Relaxed crystal structures

Fe2(CH4N2S)2(NO)4(S2O3) (P-1), relaxed in r2SCAN+rVV10:
{"group": "P-1", "cell": {"a": 6.226, "b": 10.239, "c": 12.039, "alpha": 87.33, "beta": 87.84, "gamma": 88.35}, "sites": [["Fe", "2i", 0.0998, 0.0052, 0.3969], ["Fe", "2i", 0.2407, 0.233, 0.98], ["C", "2i", 0.2797, 0.3514, 0.7239], ["C", "2i", 0.4132, 0.3758, 0.175], ["O", "2i", 0.0923, 0.6542, 0.6546], ["O", "2i", 0.0828, 0.9108, 0.8041], ["O", "2i", 0.1622, 0.8767, 0.046], ["O", "2i", 0.1916, 0.6021, 0.4634], ["O", "2i", 0.3806, 0.7707, 0.5545], ["O", "2i", 0.4602, 0.0581, 0.1268], ["O", "2i", 0.4578, 0.0417, 0.6372], ["N", "2i", 0.0073, 0.8149, 0.0453], ["N", "2i", 0.0277, 0.9482, 0.717], ["N", "2i", 0.0682, 0.3629, 0.7385], ["N", "2i", 0.3484, 0.3315, 0.2748], ["N", "2i", 0.3618, 0.9743, 0.3851], ["N", "2i", 0.3704, 0.3988, 0.6297], ["N", "2i", 0.3839, 0.1301, 0.0613], ["N", "2i", 0.3797, 0.6173, 0.8526], ["H", "2i", -0.0033, 0.3294, 0.8102], ["H", "2i", 0.0245, 0.6021, 0.3244], ["H", "2i", 0.1882, 0.3297, 0.2947], ["H", "2i", 0.2795, 0.4412, 0.5691], ["H", "2i", 0.2662, 0.6371, 0.795], ["H", "2i", 0.3354, 0.5734, 0.9269], ["H", "2i", 0.4543, 0.2978, 0.3331], ["H", "2i", 0.4703, 0.6151, 0.3875], ["S", "2i", 0.0636, 0.1648, 0.5163], ["S", "2i", 0.1797, 0.7035, 0.5465], ["S", "2i", 0.2173, 0.4213, 0.0786], ["S", "2i", 0.4456, 0.2775, 0.8217]]}

Fe(CH6N4S)2(SCN)2 (P-1), relaxed in r2SCAN+rVV10:
{"group": "P-1", "cell": {"a": 5.164, "b": 7.783, "c": 8.396, "alpha": 78.96, "beta": 84.48, "gamma": 87.22}, "sites": [["Fe", "1a", 0, 0, 0], ["C", "2i", 0.1123, 0.8588, 0.6867], ["C", "2i", 0.3419, 0.6882, 0.1515], ["N", "2i", 0.0695, 0.6737, 0.5008], ["N", "2i", 0.093, 0.2207, 0.2293], ["N", "2i", 0.1986, 0.1728, 0.0818], ["N", "2i", 0.1951, 0.8102, 0.5458], ["N", "2i", 0.2143, 0.8103, 0.0965], ["H", "2i", -0.015, 0.7219, 0.3958], ["H", "2i", 0.1811, 0.3166, 0.2706], ["H", "2i", 0.2054, 0.58, 0.4784], ["H", "2i", 0.2126, 0.286, -0.0038], ["H", "2i", 0.3556, 0.864, 0.4787], ["H", "2i", 0.3851, 0.1269, 0.1006], ["S", "2i", 0.2612, 0.0185, 0.7558], ["S", "2i", 0.4682, 0.4748, 0.7725]]}

Fe(N2H5)2(SO4)2 (P-1), relaxed in r2SCAN+rVV10:
{"group": "P-1", "cell": {"a": 5.342, "b": 5.73, "c": 7.339, "alpha": 93.06, "beta": 105.36, "gamma": 99.14}, "sites": [["Fe", "1a", 0, 0, 0], ["N", "2i", 0.0653, 0.8303, 0.2599], ["N", "2i", 0.2552, 0.6727, 0.2873], ["H", "2i", 0.1075, 0.2712, 0.7326], ["H", "2i", 0.1271, 0.9452, 0.3807], ["H", "2i", 0.2033, 0.5433, 0.1756], ["H", "2i", 0.2717, 0.5968, 0.4147], ["H", "2i", 0.4343, 0.7751, 0.2905], ["S", "2i", 0.3667, 0.7464, 0.7801], ["O", "2i", 0.1815, 0.7269, 0.9004], ["O", "2i", 0.3039, 0.5266, 0.6485], ["O", "2i", 0.3415, 0.9539, 0.6703], ["O", "2i", 0.3584, 0.2332, 0.096]]}

Fe(C2H2N9)2·4H2O (P21/c), relaxed in r2SCAN+rVV10:
{"group": "P2_1/c", "cell": {"a": 7.451, "b": 14.968, "c": 6.56, "beta": 107.18}, "sites": [["Fe", "2a", 0, 0, 0], ["C", "4e", 0.26, 0.1728, 0.0809], ["C", "4e", 0.4313, 0.0407, 0.2204], ["O", "4e", 0.046, 0.5449, 0.2174], ["O", "4e", 0.3575, 0.7365, -0.0029], ["N", "4e", 0.0087, 0.7038, 0.6405], ["N", "4e", 0.0729, 0.2211, 0.4184], ["N", "4e", 0.1013, 0.1353, 0.9575], ["N", "4e", 0.2427, 0.2381, 0.5564], ["N", "4e", 0.2921, 0.5184, 0.6495], ["N", "4e", 0.3752, 0.5981, 0.6905], ["N", "4e", 0.4114, 0.1317, 0.2095], ["N", "4e", 0.4039, -0.0003, 0.6951], ["N", "4e", 0.4464, 0.087, 0.7171], ["H", "4e", 0.0115, 0.6055, 0.1647], ["H", "4e", 0.1657, 0.5303, 0.1891], ["H", "4e", 0.2481, 0.7152, 0.8858], ["H", "4e", 0.3234, 0.7074, 0.5529], ["H", "4e", 0.3299, 0.1831, 0.6241], ["H", "4e", 0.5175, 0.1706, 0.3113]]}

FeC3O3S (P-1), relaxed in r2SCAN+rVV10:
{"group": "P-1", "cell": {"a": 6.332, "b": 7.516, "c": 11.309, "alpha": 85.02, "beta": 75.06, "gamma": 78.67}, "sites": [["Fe", "2i", 0.1383, 0.0079, 0.2242], ["Fe", "2i", 0.2945, 0.6778, 0.2652], ["C", "2i", 0.0443, 0.5971, 0.3255], ["C", "2i", 0.104, 0.2147, 0.1382], ["C", "2i", 0.1401, 0.0131, 0.7124], ["C", "2i", 0.1652, 0.1019, 0.3553], ["C", "2i", 0.3468, 0.7048, 0.4081], ["C", "2i", 0.4692, 0.4656, 0.2309], ["O", "2i", 0.0811, 0.3525, 0.0864], ["O", "2i", 0.119, 0.4565, 0.6392], ["O", "2i", 0.1792, 0.1665, 0.4405], ["O", "2i", 0.32, 0.0315, 0.6705], ["O", "2i", 0.3804, 0.7235, 0.5005], ["O", "2i", 0.4212, 0.6741, 0.7901], ["S", "2i", 0.2429, 0.7937, 0.0834], ["S", "2i", 0.4843, 0.8719, 0.1435]]}

Fe3(SO4)4·14H2O (P-1), relaxed in r2SCAN+rVV10:
{"group": "P-1", "cell": {"a": 6.28, "b": 6.416, "c": 14.676, "alpha": 85.82, "beta": 91.43, "gamma": 80.16}, "sites": [["Fe", "1a", 0, 0, 0], ["Fe", "2i", 0.3984, 0.3444, 0.3158], ["H", "2i", 0.0058, 0.7336, 0.1549], ["H", "2i", 0.0115, 0.3877, 0.2368], ["H", "2i", 0.0778, 0.1445, 0.2739], ["H", "2i", 0.1626, 0.2347, 0.1244], ["H", "2i", 0.2171, 0.3151, 0.0219], ["H", "2i", 0.2407, 0.7867, 0.132], ["H", "2i", 0.1963, 0.2997, 0.4805], ["H", "2i", 0.2427, 0.5096, 0.6227], ["H", "2i", 0.2755, 0.0777, 0.4413], ["H", "2i", 0.2988, 0.9977, 0.6864], ["H", "2i", 0.2937, 0.6969, 0.5546], ["H", "2i", 0.3196, 0.7294, 0.936], ["H", "2i", 0.387, 0.9594, 0.9131], ["H", "2i", 0.4883, 0.0459, 0.7491], ["S", "2i", 0.091, 0.7676, 0.3808], ["S", "2i", 0.3687, 0.4021, 0.8431], ["O", "2i", 0.0224, 0.0443, 0.6759], ["O", "2i", 0.0643, 0.3579, 0.5806], ["O", "2i", 0.0959, 0.7787, 0.1062], ["O", "2i", 0.1739, 0.1991, 0.0607], ["O", "2i", 0.1341, 0.2661, 0.2422], ["O", "2i", 0.1775, 0.4003, 0.7826], ["O", "2i", 0.2233, 0.8338, 0.4543], ["O", "2i", 0.238, 0.6364, 0.3196], ["O", "2i", 0.2884, 0.2299, 0.4345], ["O", "2i", 0.2741, 0.8839, 0.9349], ["O", "2i", 0.3068, 0.4619, 0.9348], ["O", "2i", 0.3301, 0.6223, 0.6159], ["O", "2i", 0.4573, 0.9654, 0.6974], ["O", "2i", 0.496, 0.5627, 0.8055], ["O", "2i", 0.5042, 0.1871, 0.8482]]}
